Relaxed point defects in FeAsS (P21/c)

Each is one defect in a periodic cell, named by the atoms that it adds and removes. Nearby atoms may have rearranged, and its site needn't be the most stable one. Unless it was free, the lattice is the bulk crystal's, which may come from another functional.

One interstitial As atom (As25Fe24S24, charge +5), relaxed in r2SCAN:
73
Lattice="1.472 0 10.6169 7.81 -5.6431 -5.3118 7.81 5.6431 -5.3118" pbc="T T T"
S 14.353 -0.742 -9.685
As 12.808 0.747 -8.691
Fe 12.7 -0.052 -6.393
S 14.53 0.905 -6.413
As 11.742 2.093 -5.998
As 9.569 3.511 -4.662
As 9.553 -2.075 -4.635
S 6.563 -0.73 -4.365
S 12.262 -0.74 -4.379
Fe 8.593 0.042 -4.237
Fe 14.335 0.064 -4.239
Fe 5.973 -2.757 -3.735
Fe 11.672 -2.766 -3.735
Fe 5.966 2.865 -3.731
Fe 11.672 2.861 -3.741
S 8 -3.532 -3.628
S 7.978 2.045 -3.638
As 5.028 0.736 -3.327
As 10.717 0.733 -3.344
As 8.512 4.672 -2.275
As 14.2 -0.754 -1.969
As 8.496 -0.715 -1.988
S 5.481 -2.055 -1.725
S 11.256 -2.043 -1.745
S 5.492 3.537 -1.719
S 11.211 3.537 -1.718
Fe 7.507 -2.835 -1.599
Fe 7.533 2.726 -1.598
Fe 10.626 -0.067 -1.088
Fe 16.302 -0.057 -1.058
Fe 4.906 -0.048 -1.075
S 6.93 0.708 -0.955
S 12.649 0.731 -0.957
As 9.652 -3.411 -0.695
As 3.956 2.083 -0.684
As 9.666 2.059 -0.682
As 8.525 5.611 -0.033
As 7.431 -2.065 0.682
As 13.136 -2.088 0.678
As 7.441 3.391 0.695
S 10.161 -0.716 0.949
S 4.442 -0.737 0.952
Fe 12.184 0.043 1.069
Fe 0.787 0.053 1.051
Fe 6.465 0.063 1.083
Fe 9.562 -2.735 1.59
Fe 9.585 2.832 1.597
S 5.886 -3.544 1.719
S 11.603 -3.542 1.714
S 5.825 2.03 1.746
S 11.609 2.053 1.717
As 2.89 0.75 1.966
As 8.598 0.709 1.983
As 8.611 -4.711 2.235
As 6.374 -0.74 3.34
As 12.064 -0.742 3.32
S 9.109 -2.057 3.628
S 9.086 3.525 3.623
Fe 5.423 -2.869 3.735
Fe 11.124 -2.873 3.727
Fe 11.116 2.75 3.73
Fe 5.418 2.76 3.73
Fe 2.75 -0.069 4.234
Fe 8.497 -0.051 4.231
S 4.828 0.735 4.376
S 10.527 0.72 4.358
As 7.536 2.068 4.63
As 7.528 -3.525 4.653
As 5.347 -2.096 5.991
S 2.544 -0.878 6.442
Fe 4.393 0.048 6.386
As 4.281 -0.755 8.686
S 2.736 0.736 9.677

One interstitial As atom (As25Fe24S24, charge -1), loosely relaxed in r2SCAN:
73
Lattice="1.472 0 10.6169 7.81 -5.6431 -5.3118 7.81 5.6431 -5.3118" pbc="T T T"
S 14.369 -0.734 -9.689
As 14.549 0.826 -6.563
Fe 12.531 -0.086 -6.481
As 11.717 2.066 -6.01
S 16.058 0.09 -5.141
As 9.543 -2.06 -4.663
As 9.54 3.562 -4.659
S 6.556 -0.712 -4.382
S 12.224 -0.725 -4.403
Fe 8.575 0.073 -4.252
Fe 14.21 0.03 -4.035
Fe 5.959 -2.749 -3.773
Fe 5.95 2.877 -3.754
Fe 11.649 2.871 -3.762
S 8.008 -3.513 -3.652
Fe 11.63 -2.779 -3.75
S 7.972 2.09 -3.622
As 10.695 0.736 -3.365
As 5.028 0.751 -3.339
As 8.471 4.84 -2.141
As 8.49 -0.692 -2.003
As 14.163 -0.75 -1.917
Fe 7.533 -2.774 -1.651
S 5.492 -2.057 -1.745
S 11.191 -2.061 -1.734
S 5.443 3.561 -1.741
S 11.2 3.563 -1.739
Fe 7.494 2.771 -1.596
Fe 16.299 -0.054 -1.064
Fe 4.896 -0.042 -1.095
Fe 10.59 -0.021 -1.106
S 6.915 0.752 -0.951
S 12.614 0.751 -0.948
As 9.624 -3.537 -0.705
As 3.928 2.084 -0.694
As 9.63 2.105 -0.703
As 7.425 -2.083 0.64
As 13.112 -2.07 0.667
As 7.386 3.513 0.711
S 4.433 -0.744 0.919
S 10.123 -0.712 0.912
Fe 0.788 0.056 1.007
Fe 6.456 0.038 1.067
Fe 12.135 0.061 1.055
Fe 9.548 -2.73 1.579
Fe 9.559 2.86 1.569
S 5.861 -3.559 1.715
S 11.585 -3.542 1.696
S 5.823 2.04 1.727
S 11.571 2.082 1.697
As 14.251 0.747 1.915
As 2.885 0.735 1.957
As 8.57 0.741 1.952
As 8.616 -4.732 2.205
As 6.362 -0.733 3.317
As 11.992 -0.739 3.294
S 9.078 -2.049 3.599
S 9.076 3.556 3.589
Fe 5.409 -2.861 3.727
Fe 11.09 -2.86 3.706
Fe 5.403 2.775 3.741
Fe 11.1 2.772 3.719
Fe 2.857 -0.071 4.184
Fe 8.465 -0.032 4.209
S 10.483 0.746 4.337
S 4.843 0.738 4.359
As 7.512 -3.538 4.633
As 7.515 2.092 4.611
As 5.336 -2.076 5.969
S 2.517 -0.808 6.325
Fe 4.444 0.051 6.383
As 4.271 -0.743 8.635
S 2.724 0.742 9.652

One interstitial As atom (As25Fe24S24, charge -3), relaxed in r2SCAN:
73
Lattice="1.472 0 10.6169 7.81 -5.6431 -5.3118 7.81 5.6431 -5.3118" pbc="T T T"
S 14.36 -0.74 -9.689
As 12.794 0.747 -8.698
Fe 12.555 -0.063 -6.549
S 14.522 0.83 -6.347
As 11.733 2.06 -6.021
As 9.56 3.54 -4.656
As 9.571 -2.081 -4.634
S 6.595 -0.732 -4.352
S 12.299 -0.71 -4.425
Fe 8.613 0.041 -4.237
Fe 14.287 0.08 -4.005
Fe 5.979 -2.766 -3.753
Fe 11.667 -2.781 -3.766
Fe 11.667 2.852 -3.766
Fe 5.983 2.863 -3.747
S 8.003 -3.549 -3.606
S 7.995 2.056 -3.623
As 10.741 0.712 -3.371
As 5.089 0.752 -3.312
As 8.506 4.733 -2.22
As 8.499 -0.735 -1.981
As 2.831 -0.756 -1.921
As 14.188 -0.762 -1.918
S 11.235 -2.046 -1.759
S 5.467 3.567 -1.75
S 11.2 3.55 -1.764
S 5.502 -2.07 -1.725
Fe 7.515 -2.83 -1.593
Fe 7.512 2.74 -1.606
Fe 4.944 -0.055 -1.063
Fe 10.609 -0.042 -1.107
Fe 16.323 -0.062 -1.044
S 6.943 0.727 -0.929
S 12.634 0.747 -0.926
As 9.637 -3.533 -0.695
As 3.961 2.081 -0.69
As 9.643 2.075 -0.695
As 8.567 5.63 0.034
As 7.443 -2.085 0.684
As 13.129 -2.093 0.685
As 7.46 3.534 0.688
S 4.453 -0.754 0.923
S 10.149 -0.732 0.924
Fe 0.766 0.056 1.025
Fe 6.479 0.031 1.101
Fe 12.151 0.045 1.061
Fe 9.577 -2.737 1.602
Fe 9.587 2.81 1.583
S 11.622 -3.579 1.747
S 11.598 2.055 1.723
S 5.875 -3.557 1.753
S 5.853 2.033 1.753
As 2.893 0.755 1.908
As 8.59 0.726 1.976
As 8.538 -4.699 2.218
As 12.011 -0.757 3.308
As 6.344 -0.718 3.365
S 9.097 -2.056 3.62
S 9.09 3.545 3.587
Fe 11.108 -2.867 3.741
Fe 11.116 2.756 3.747
Fe 5.416 -2.855 3.761
Fe 5.419 2.77 3.759
Fe 2.77 -0.088 4
Fe 8.477 -0.045 4.234
S 10.499 0.725 4.349
S 4.781 0.698 4.423
As 7.525 -3.543 4.65
As 7.519 2.077 4.626
As 5.367 -2.069 6.018
S 2.628 -0.878 6.299
Fe 4.552 0.055 6.558
S 2.73 0.733 9.673

One interstitial As atom (As25Fe24S24, charge +2, atomic moments summing to 3 μB), loosely relaxed in r2SCAN:
73
Lattice="1.472 0 10.6169 7.81 -5.6431 -5.3118 7.81 5.6431 -5.3118" pbc="T T T"
S 14.346 -0.764 -9.725
As 12.794 0.734 -8.682
Fe 12.725 -0.031 -6.436
S 14.753 0.73 -6.274
As 11.766 2.092 -6.031
As 9.622 -1.812 -4.956
As 9.557 3.549 -4.671
S 6.554 -0.718 -4.405
S 12.277 -0.71 -4.412
Fe 8.581 0.115 -4.293
Fe 14.299 0.054 -4.257
Fe 11.664 -2.762 -3.868
S 7.753 -3.724 -3.768
Fe 5.91 -2.769 -3.778
Fe 5.975 2.876 -3.752
Fe 11.679 2.879 -3.773
S 7.994 2.118 -3.626
As 5.021 0.742 -3.369
As 10.717 0.755 -3.355
As 9.58 -2.789 -2.784
As 14.206 -0.733 -2.002
As 8.477 -0.609 -1.995
As 8.493 4.901 -2.003
S 5.493 -2.078 -1.755
S 5.505 3.571 -1.742
S 11.214 3.551 -1.745
Fe 7.539 -2.87 -1.579
Fe 7.53 2.782 -1.595
S 11.367 -1.993 -1.546
Fe 4.915 -0.05 -1.116
Fe 16.306 -0.059 -1.124
Fe 10.622 -0.005 -1.082
S 12.65 0.759 -0.968
S 6.898 0.79 -0.943
As 3.951 2.065 -0.752
As 9.65 2.109 -0.703
As 9.671 -3.712 -0.477
As 7.446 -2.061 0.666
As 13.157 -2.067 0.683
As 7.434 3.562 0.663
S 4.498 -0.775 0.884
S 10.141 -0.704 0.94
Fe 0.743 0.006 1.025
Fe 6.482 0.055 1.05
Fe 12.174 0.069 1.053
Fe 9.555 2.88 1.546
Fe 9.55 -2.762 1.58
S 5.892 -3.556 1.675
S 11.598 -3.554 1.678
S 5.889 2.099 1.702
S 11.579 2.103 1.669
As 2.901 0.641 1.921
As 8.592 0.754 1.945
As 8.592 -4.925 1.962
As 6.381 -0.729 3.304
As 12.092 -0.692 3.268
S 9.075 -2.077 3.569
S 9.098 3.558 3.566
Fe 5.425 -2.866 3.697
Fe 11.117 -2.869 3.662
Fe 11.125 2.786 3.691
Fe 5.495 2.776 3.766
Fe 2.817 -0.072 4.218
Fe 8.497 -0.038 4.195
S 10.507 0.786 4.292
S 4.859 0.732 4.351
As 7.52 -3.568 4.558
As 7.57 2.086 4.612
As 5.301 -2.073 5.944
S 2.356 -0.753 6.248
Fe 4.373 0.049 6.363
As 4.27 -0.732 8.613
S 2.713 0.728 9.625

One interstitial As atom (As25Fe24S24, charge +4, atomic moments summing to 1 μB), relaxed in r2SCAN:
73
Lattice="1.472 0 10.6169 7.81 -5.6431 -5.3118 7.81 5.6431 -5.3118" pbc="T T T"
S 14.357 -0.738 -9.683
As 12.81 0.748 -8.685
Fe 12.703 -0.049 -6.397
S 14.546 0.909 -6.395
As 11.747 2.092 -5.997
As 9.57 3.516 -4.664
As 9.554 -2.076 -4.635
S 6.563 -0.728 -4.365
S 12.256 -0.744 -4.377
Fe 8.594 0.041 -4.239
Fe 14.309 0.055 -4.219
Fe 5.969 -2.755 -3.739
Fe 11.669 -2.768 -3.736
Fe 5.969 2.866 -3.735
Fe 11.672 2.862 -3.741
S 7.997 -3.531 -3.629
S 7.982 2.043 -3.638
As 5.027 0.738 -3.327
As 10.717 0.733 -3.343
As 8.543 4.66 -2.28
As 14.194 -0.758 -1.965
As 8.496 -0.715 -1.986
S 5.482 -2.053 -1.727
S 11.246 -2.049 -1.739
S 5.5 3.541 -1.718
S 11.205 3.536 -1.719
Fe 7.506 -2.825 -1.609
Fe 7.534 2.718 -1.602
Fe 10.623 -0.059 -1.087
Fe 16.298 -0.057 -1.063
Fe 4.905 -0.046 -1.076
S 12.647 0.735 -0.956
S 6.93 0.711 -0.949
As 9.643 -3.427 -0.692
As 3.958 2.085 -0.683
As 9.663 2.056 -0.677
As 8.512 5.574 -0.04
As 7.432 -2.062 0.681
As 13.136 -2.084 0.678
As 7.434 3.405 0.697
S 10.16 -0.719 0.946
S 4.441 -0.738 0.951
Fe 0.787 0.058 1.044
Fe 12.185 0.045 1.07
Fe 6.466 0.052 1.085
Fe 9.564 -2.732 1.595
Fe 9.586 2.827 1.606
S 5.889 -3.538 1.724
S 11.602 -3.541 1.713
S 5.83 2.027 1.748
S 11.608 2.053 1.72
As 8.597 0.709 1.981
As 2.891 0.755 1.96
As 8.613 -4.713 2.216
As 6.375 -0.738 3.342
As 12.067 -0.741 3.32
S 9.107 -2.057 3.626
S 9.09 3.526 3.623
Fe 5.42 -2.864 3.739
Fe 11.125 -2.87 3.729
Fe 5.415 2.761 3.738
Fe 11.121 2.75 3.733
Fe 2.765 -0.057 4.223
Fe 8.497 -0.05 4.232
S 4.833 0.738 4.377
S 10.528 0.721 4.357
As 7.535 2.069 4.628
As 7.527 -3.529 4.65
As 5.344 -2.093 5.992
S 2.54 -0.881 6.421
Fe 4.395 0.048 6.392
As 4.28 -0.751 8.68
S 2.733 0.738 9.672

One interstitial As atom (As25Fe24S24, charge -2, atomic moments summing to 1 μB), loosely relaxed in r2SCAN:
73
Lattice="1.472 0 10.6169 7.81 -5.6431 -5.3118 7.81 5.6431 -5.3118" pbc="T T T"
S 14.356 -0.736 -9.704
As 12.815 0.741 -8.67
Fe 12.628 -0.052 -6.463
S 14.618 0.789 -6.335
As 11.746 2.074 -6.006
As 9.542 3.554 -4.664
As 9.552 -2.083 -4.635
S 12.22 -0.738 -4.402
S 6.595 -0.727 -4.345
Fe 8.606 0.048 -4.234
Fe 14.161 0.101 -4.129
Fe 11.647 -2.785 -3.759
Fe 11.644 2.869 -3.764
Fe 5.989 -2.77 -3.737
Fe 5.985 2.874 -3.745
S 8.001 -3.552 -3.613
S 7.995 2.07 -3.625
As 10.71 0.729 -3.357
As 5.104 0.762 -3.302
As 8.459 4.794 -2.193
As 14.164 -0.755 -1.965
As 8.493 -0.736 -1.981
As 2.832 -0.749 -1.917
S 11.179 3.551 -1.777
S 5.51 -2.076 -1.714
S 11.225 -2.062 -1.749
S 5.483 3.556 -1.735
Fe 7.53 -2.846 -1.587
Fe 7.515 2.747 -1.607
Fe 4.945 -0.053 -1.054
Fe 10.606 -0.05 -1.101
Fe 16.3 -0.054 -1.079
S 6.944 0.729 -0.929
S 12.63 0.743 -0.933
As 9.652 -3.507 -0.699
As 3.956 2.076 -0.687
As 9.638 2.062 -0.704
As 8.718 5.528 0.196
As 7.432 -2.065 0.676
As 13.131 -2.105 0.685
As 7.452 3.53 0.673
S 4.441 -0.745 0.93
S 10.16 -0.726 0.931
Fe 0.753 0.058 1.013
Fe 6.469 0.037 1.101
Fe 12.177 0.034 1.072
Fe 9.572 -2.71 1.596
Fe 9.606 2.774 1.574
S 11.611 -3.589 1.745
S 5.836 -3.531 1.726
S 5.839 2.031 1.749
S 11.624 2.033 1.732
As 2.873 0.754 1.903
As 8.588 0.722 1.98
As 8.427 -4.621 2.203
As 12.042 -0.755 3.319
As 6.342 -0.713 3.368
S 9.098 -2.046 3.621
S 9.096 3.554 3.557
Fe 11.11 -2.862 3.74
Fe 5.41 2.768 3.748
Fe 11.124 2.755 3.739
Fe 5.405 -2.852 3.757
Fe 2.726 -0.086 4.012
Fe 8.485 -0.041 4.239
S 4.782 0.7 4.422
S 10.513 0.73 4.357
As 7.523 2.087 4.616
As 7.517 -3.535 4.657
As 5.394 -2.082 6.019
S 2.789 -1 6.181
Fe 4.581 0.058 6.575
S 2.715 0.735 9.654

One interstitial S atom (As24Fe24S25, charge +2), loosely relaxed in r2SCAN:
73
Lattice="1.472 0 10.6169 7.81 -5.6431 -5.3118 7.81 5.6431 -5.3118" pbc="T T T"
S 14.376 -0.744 -9.664
As 12.81 0.738 -8.681
Fe 12.678 -0.051 -6.401
S 14.543 0.869 -6.351
As 11.741 2.092 -6.001
S 16.233 0.026 -5.185
As 9.554 3.535 -4.65
As 9.549 -2.083 -4.627
S 6.568 -0.729 -4.366
S 12.221 -0.747 -4.377
Fe 8.59 0.048 -4.235
Fe 14.245 0.065 -4.184
Fe 11.67 2.86 -3.752
Fe 5.977 -2.765 -3.736
Fe 11.66 -2.779 -3.743
Fe 5.969 2.868 -3.736
S 8.003 -3.553 -3.61
S 7.987 2.065 -3.622
As 5.026 0.737 -3.33
As 10.706 0.733 -3.345
As 8.592 4.749 -2.15
As 14.18 -0.758 -1.956
As 8.494 -0.729 -1.981
S 5.49 -2.064 -1.724
S 11.217 -2.069 -1.727
S 5.498 3.548 -1.721
S 11.238 3.525 -1.737
Fe 7.506 -2.854 -1.594
Fe 7.534 2.753 -1.596
Fe 4.914 -0.051 -1.085
Fe 16.308 -0.061 -1.058
Fe 10.615 -0.048 -1.089
S 12.644 0.731 -0.951
S 6.939 0.724 -0.947
As 9.667 -3.543 -0.699
As 3.958 2.078 -0.684
As 9.659 2.063 -0.698
As 7.44 -2.069 0.669
As 13.135 -2.089 0.675
As 7.401 3.468 0.703
S 4.451 -0.747 0.931
S 10.154 -0.729 0.933
Fe 0.787 0.046 1.057
Fe 6.478 0.038 1.079
Fe 12.18 0.042 1.074
Fe 9.556 -2.739 1.597
Fe 9.58 2.848 1.571
S 5.876 -3.536 1.715
S 11.59 -3.548 1.712
S 5.849 2.035 1.731
S 11.601 2.059 1.713
As 2.917 0.734 1.955
As 8.6 0.721 1.969
As 8.527 -4.69 2.23
As 6.394 -0.743 3.338
As 12.06 -0.744 3.319
S 9.112 -2.055 3.625
S 9.1 3.546 3.6
Fe 5.438 -2.879 3.736
Fe 11.125 -2.87 3.731
Fe 5.427 2.765 3.737
Fe 11.12 2.763 3.722
Fe 2.889 -0.101 4.174
Fe 8.505 -0.045 4.228
S 4.871 0.73 4.364
S 10.526 0.732 4.358
As 7.544 2.081 4.62
As 7.538 -3.534 4.657
As 5.348 -2.096 5.99
S 2.539 -0.904 6.228
Fe 4.394 0.046 6.394
As 4.279 -0.739 8.655
S 2.73 0.734 9.674

One interstitial S atom (As24Fe24S25, charge +4, atomic moments summing to 2 μB), loosely relaxed in r2SCAN:
73
Lattice="1.472 0 10.6169 7.81 -5.6431 -5.3118 7.81 5.6431 -5.3118" pbc="T T T"
S 14.354 -0.747 -9.672
As 12.808 0.743 -8.69
Fe 12.725 -0.052 -6.41
S 14.505 0.98 -6.328
As 11.745 2.098 -6.001
S 16.264 0.011 -5.508
As 9.563 3.506 -4.656
As 9.557 -2.077 -4.63
S 6.563 -0.735 -4.368
S 12.268 -0.749 -4.379
Fe 8.593 0.04 -4.241
Fe 14.354 0.042 -4.221
Fe 5.969 -2.759 -3.739
Fe 11.673 -2.775 -3.737
Fe 5.968 2.857 -3.732
Fe 11.674 2.853 -3.743
S 7.99 -3.535 -3.619
S 7.981 2.036 -3.631
As 5.02 0.732 -3.331
As 10.721 0.725 -3.349
As 8.57 4.624 -2.257
As 8.498 -0.708 -1.986
As 14.21 -0.758 -1.946
S 5.472 -2.043 -1.737
S 11.247 -2.04 -1.745
S 5.499 3.535 -1.724
S 11.222 3.523 -1.724
Fe 7.498 -2.817 -1.6
Fe 7.529 2.716 -1.592
Fe 10.624 -0.05 -1.084
Fe 4.899 -0.047 -1.079
Fe 16.311 -0.058 -1.04
S 12.65 0.735 -0.952
S 6.931 0.706 -0.94
As 9.641 -3.415 -0.724
As 3.957 2.081 -0.682
As 9.661 2.063 -0.666
As 7.438 -2.063 0.695
As 13.137 -2.088 0.677
As 7.428 3.424 0.717
S 10.156 -0.724 0.943
S 4.446 -0.744 0.952
Fe 6.47 0.039 1.085
Fe 12.181 0.045 1.07
Fe 0.782 0.053 1.072
Fe 9.566 -2.754 1.585
Fe 9.574 2.853 1.604
S 11.603 -3.551 1.717
S 5.894 -3.545 1.739
S 5.86 2.036 1.738
S 11.596 2.065 1.713
As 2.898 0.764 1.94
As 8.597 0.714 1.982
As 8.647 -4.79 2.181
As 6.382 -0.741 3.342
As 12.068 -0.74 3.315
S 9.105 -2.07 3.614
S 9.086 3.53 3.63
Fe 5.431 -2.87 3.738
Fe 11.127 -2.874 3.732
Fe 5.429 2.772 3.733
Fe 11.116 2.751 3.733
Fe 8.505 -0.059 4.23
Fe 2.757 -0.047 4.228
S 4.847 0.738 4.377
S 10.529 0.721 4.356
As 7.542 -3.542 4.643
As 7.537 2.063 4.629
As 5.337 -2.092 5.996
Fe 4.38 0.036 6.389
S 2.463 -0.814 6.467
As 4.269 -0.755 8.683
S 2.729 0.736 9.684

One interstitial S atom (As24Fe24S25, charge -2), loosely relaxed in r2SCAN:
73
Lattice="1.472 0 10.6169 7.81 -5.6431 -5.3118 7.81 5.6431 -5.3118" pbc="T T T"
S 14.368 -0.741 -9.674
As 12.791 0.748 -8.696
Fe 12.577 -0.062 -6.519
S 14.552 0.807 -6.436
As 11.74 2.063 -6.013
S 16.176 0.061 -5.263
As 9.574 -2.077 -4.635
As 9.564 3.543 -4.643
S 6.588 -0.731 -4.358
S 12.302 -0.716 -4.405
Fe 8.613 0.047 -4.232
Fe 14.335 0.039 -4.034
Fe 5.974 -2.766 -3.756
Fe 11.671 -2.783 -3.763
Fe 11.683 2.848 -3.761
Fe 5.982 2.863 -3.741
S 8.008 -3.543 -3.619
S 7.996 2.065 -3.612
As 10.743 0.718 -3.361
As 5.07 0.743 -3.319
As 8.51 4.772 -2.163
As 8.502 -0.732 -1.982
As 14.198 -0.767 -1.909
S 11.212 3.559 -1.754
S 5.505 -2.074 -1.727
S 11.222 -2.065 -1.742
S 5.466 3.56 -1.746
Fe 7.524 -2.838 -1.603
Fe 7.516 2.757 -1.591
Fe 4.943 -0.058 -1.073
Fe 10.613 -0.039 -1.101
Fe 16.318 -0.063 -1.04
S 6.948 0.726 -0.932
S 12.636 0.744 -0.938
As 9.658 -3.551 -0.714
As 3.961 2.076 -0.688
As 9.651 2.091 -0.694
As 7.454 -2.098 0.676
As 13.133 -2.088 0.683
As 7.413 3.49 0.72
S 4.459 -0.757 0.921
S 10.147 -0.735 0.921
Fe 0.775 0.048 1.042
Fe 6.486 0.025 1.094
Fe 12.152 0.051 1.06
Fe 9.575 -2.757 1.587
Fe 9.559 2.845 1.578
S 5.902 -3.564 1.742
S 11.627 -3.569 1.741
S 5.857 2.032 1.747
S 11.579 2.075 1.715
As 2.906 0.743 1.919
As 8.596 0.726 1.973
As 8.646 -4.775 2.205
As 12.02 -0.748 3.311
As 6.357 -0.724 3.359
S 9.1 -2.067 3.608
S 9.095 3.54 3.606
Fe 5.426 -2.864 3.747
Fe 11.114 -2.869 3.741
Fe 11.119 2.763 3.748
Fe 5.424 2.764 3.759
Fe 2.781 -0.075 4.035
Fe 8.484 -0.051 4.228
S 4.796 0.699 4.413
S 10.505 0.729 4.352
As 7.53 -3.546 4.645
As 7.525 2.07 4.63
As 5.345 -2.065 6.006
S 2.501 -0.791 6.303
Fe 4.509 0.056 6.523
As 4.295 -0.755 8.682
S 2.739 0.731 9.686

One interstitial S atom (As24Fe24S25, charge +3, atomic moments summing to 1 μB), loosely relaxed in r2SCAN:
73
Lattice="1.472 0 10.6169 7.81 -5.6431 -5.3118 7.81 5.6431 -5.3118" pbc="T T T"
S 14.356 -0.747 -9.674
As 12.809 0.741 -8.684
Fe 12.726 -0.052 -6.408
S 14.507 0.98 -6.29
As 11.746 2.099 -5.996
S 16.241 -0.016 -5.523
As 9.561 3.512 -4.655
As 9.555 -2.081 -4.625
S 6.564 -0.736 -4.368
S 12.257 -0.745 -4.373
Fe 8.593 0.038 -4.241
Fe 14.321 0.046 -4.208
Fe 5.97 -2.761 -3.738
Fe 11.669 -2.773 -3.738
Fe 5.969 2.858 -3.736
Fe 11.673 2.857 -3.739
S 7.99 -3.544 -3.611
S 7.981 2.034 -3.633
As 5.024 0.734 -3.326
As 10.715 0.73 -3.344
As 8.599 4.618 -2.254
As 14.203 -0.755 -1.955
As 8.498 -0.716 -1.982
S 5.477 -2.045 -1.734
S 11.241 -2.045 -1.732
S 5.507 3.539 -1.725
S 11.22 3.532 -1.709
Fe 7.502 -2.822 -1.594
Fe 7.531 2.707 -1.602
Fe 4.905 -0.047 -1.077
Fe 10.621 -0.045 -1.084
Fe 16.31 -0.055 -1.048
S 6.933 0.709 -0.936
S 12.647 0.737 -0.95
As 9.663 -3.451 -0.715
As 3.96 2.084 -0.678
As 9.662 2.06 -0.67
As 7.44 -2.064 0.698
As 13.135 -2.088 0.678
As 7.411 3.453 0.706
S 10.154 -0.728 0.94
S 4.445 -0.744 0.951
Fe 6.47 0.035 1.088
Fe 12.18 0.046 1.074
Fe 0.776 0.052 1.066
Fe 9.565 -2.761 1.587
Fe 9.575 2.857 1.591
S 11.603 -3.552 1.722
S 5.896 -3.54 1.742
S 5.859 2.037 1.737
S 11.595 2.067 1.711
As 8.597 0.72 1.979
As 2.897 0.757 1.953
As 8.64 -4.799 2.161
As 6.382 -0.742 3.344
As 12.071 -0.738 3.318
S 9.105 -2.072 3.614
S 9.088 3.539 3.616
Fe 5.429 -2.871 3.743
Fe 11.127 -2.87 3.736
Fe 5.428 2.77 3.737
Fe 11.116 2.756 3.731
Fe 8.505 -0.058 4.228
Fe 2.766 -0.043 4.204
S 4.844 0.737 4.381
S 10.529 0.724 4.355
As 7.54 -3.545 4.642
As 7.538 2.067 4.625
As 5.336 -2.085 5.993
S 2.479 -0.818 6.407
Fe 4.392 0.048 6.405
As 4.273 -0.746 8.678
S 2.727 0.74 9.682

One interstitial S atom (As24Fe24S25, charge +1, atomic moments summing to 1.1 μB), loosely relaxed in r2SCAN:
73
Lattice="1.472 0 10.6169 7.81 -5.6431 -5.3118 7.81 5.6431 -5.3118" pbc="T T T"
S 14.376 -0.744 -9.668
As 12.803 0.74 -8.688
Fe 12.642 -0.055 -6.458
S 14.569 0.83 -6.395
As 11.745 2.084 -6.007
S 16.179 0.065 -5.164
As 9.557 -2.082 -4.633
As 9.557 3.537 -4.648
S 6.571 -0.73 -4.367
S 12.236 -0.741 -4.392
Fe 8.594 0.049 -4.236
Fe 14.258 0.045 -4.11
Fe 11.672 2.857 -3.752
Fe 5.976 -2.767 -3.746
Fe 11.659 -2.786 -3.741
Fe 5.971 2.864 -3.741
S 8.008 -3.547 -3.616
S 7.99 2.067 -3.617
As 5.035 0.737 -3.331
As 10.715 0.726 -3.35
As 8.562 4.771 -2.142
As 8.495 -0.73 -1.985
As 14.18 -0.763 -1.932
S 5.5 -2.07 -1.728
S 11.216 -2.07 -1.728
S 5.484 3.549 -1.733
S 11.231 3.534 -1.735
Fe 7.521 -2.846 -1.6
Fe 7.526 2.759 -1.593
Fe 4.917 -0.053 -1.085
Fe 16.311 -0.064 -1.055
Fe 10.611 -0.045 -1.094
S 6.94 0.725 -0.944
S 12.639 0.735 -0.948
As 9.667 -3.541 -0.692
As 3.957 2.078 -0.683
As 9.656 2.073 -0.696
As 7.445 -2.081 0.666
As 13.134 -2.086 0.676
As 7.401 3.476 0.712
S 4.453 -0.751 0.931
S 10.15 -0.725 0.928
Fe 0.79 0.045 1.052
Fe 6.479 0.032 1.08
Fe 12.169 0.046 1.064
Fe 9.568 -2.734 1.599
Fe 9.578 2.847 1.576
S 11.599 -3.553 1.711
S 5.882 -3.548 1.722
S 5.849 2.033 1.734
S 11.595 2.062 1.708
As 2.914 0.732 1.959
As 8.597 0.723 1.968
As 8.581 -4.697 2.231
As 6.393 -0.745 3.337
As 12.043 -0.745 3.308
S 9.112 -2.056 3.624
S 9.099 3.544 3.6
Fe 5.435 -2.876 3.737
Fe 11.124 -2.874 3.729
Fe 5.426 2.763 3.744
Fe 11.121 2.763 3.725
Fe 2.883 -0.093 4.18
Fe 8.502 -0.046 4.226
S 4.869 0.728 4.367
S 10.522 0.733 4.356
As 7.542 2.079 4.621
As 7.535 -3.538 4.653
As 5.349 -2.094 5.987
S 2.525 -0.867 6.267
Fe 4.417 0.039 6.393
As 4.284 -0.745 8.653
S 2.736 0.732 9.676
